Relaxed structures from a DFT study of a free-standing (101) film of 8 cation layers cut from non-polar orthorhombic (Pbcn) HfO2; indexed on a 4.9 × 5.7 × 5.2 Å cell, bare

They can include metastable forms, forms that only their symmetry keeps from distorting, and reference structures, such as a clean host or a free molecule. Many lattices were held, and may come from another functional. Learned potentials proposed many of the starting structures, and made any amorphous part.

A film (16 Hf and 32 O atoms), relaxed in r2SCAN+rVV10:
48
Lattice="5.7082 0 0 0 7.1478 0 0 0 27.1" pbc="T T F"
O 0.57 0.397 6.999
O 5.583 4.135 7.334
O 3.123 6.476 7.3
O 2.372 3.794 7.607
Hf 0.804 2.259 7.674
Hf 1.25 5.747 7.683
O 4.697 2.059 8.574
Hf 4.011 4.057 8.737
Hf 3.761 0.236 8.93
O 2.036 1.485 9.009
O 5.189 5.861 9.234
O 2.265 5.825 9.477
O 0.571 3.574 10.367
O 3.367 3.513 10.63
O 3.453 0.68 11
Hf 1.754 2.037 10.964
Hf 0.9 5.488 10.957
O 0.574 0.419 11.261
O 4.979 5.524 12.25
O 2.145 5.296 12.512
Hf 4.643 0.414 12.585
Hf 3.811 3.911 12.604
O 2.26 2.49 12.903
O 5.132 2.39 12.971
O 0.514 0.225 14.128
O 3.386 0.126 14.196
Hf 1.003 2.201 14.514
Hf 1.835 5.853 14.496
O 3.501 4.468 14.587
O 0.668 4.239 14.849
O 5.073 2.196 15.838
Hf 3.892 0.578 16.135
O 2.193 1.936 16.099
Hf 4.746 4.275 16.143
O 2.279 6.251 16.469
O 5.074 6.189 16.732
O 3.382 3.939 17.623
O 0.458 3.902 17.866
O 3.613 1.132 18.09
Hf 1.886 2.379 18.169
Hf 1.638 5.704 18.364
O 0.952 0.555 18.526
Hf 4.845 0.357 19.424
Hf 4.398 4.016 19.417
O 3.277 5.97 19.494
O 2.524 3.288 19.799
O 0.065 5.628 19.766
O 5.078 2.218 20.101

A film (16 Hf and 32 O atoms), relaxed in r2SCAN+rVV10:
48
Lattice="5.7082 0 0 0 7.1478 0 0 0 27" pbc="T T F"
O 2.422 0.013 7.009
O 5.552 7.007 7.117
O 0.374 3.608 7.276
Hf 0.888 1.579 7.427
O 3.066 4.399 7.556
Hf 1.295 5.474 7.612
Hf 3.801 0.044 8.605
O 4.982 1.729 8.649
O 2.264 1.73 8.806
Hf 4.407 3.711 8.825
O 5.168 5.604 9.16
O 2.134 6.026 9.334
O 0.566 3.557 10.342
O 3.39 3.52 10.567
O 3.523 0.629 10.763
Hf 1.829 2.004 10.796
Hf 0.932 5.494 10.881
O 0.613 0.421 11.152
O 5.006 5.526 12.152
Hf 4.63 0.418 12.415
O 2.183 5.287 12.416
Hf 3.842 3.91 12.541
O 2.295 2.444 12.749
O 5.132 2.37 12.875
O 0.52 0.21 14.002
O 3.401 0.106 14.061
Hf 1.033 2.173 14.37
Hf 1.837 5.85 14.395
O 3.503 4.443 14.5
O 0.682 4.216 14.702
O 5.119 2.172 15.726
Hf 3.934 0.557 15.992
O 2.23 1.92 15.958
Hf 4.785 4.245 16.028
O 2.307 6.243 16.354
O 5.117 6.166 16.588
O 3.416 3.916 17.501
O 0.488 3.891 17.743
O 3.638 1.106 17.953
Hf 1.916 2.363 18.026
Hf 1.646 5.702 18.242
O 0.961 0.551 18.401
Hf 4.855 0.35 19.307
Hf 4.406 4.002 19.302
O 3.286 5.956 19.372
O 0.075 5.62 19.643
O 2.536 3.265 19.668
O 5.079 2.205 19.991
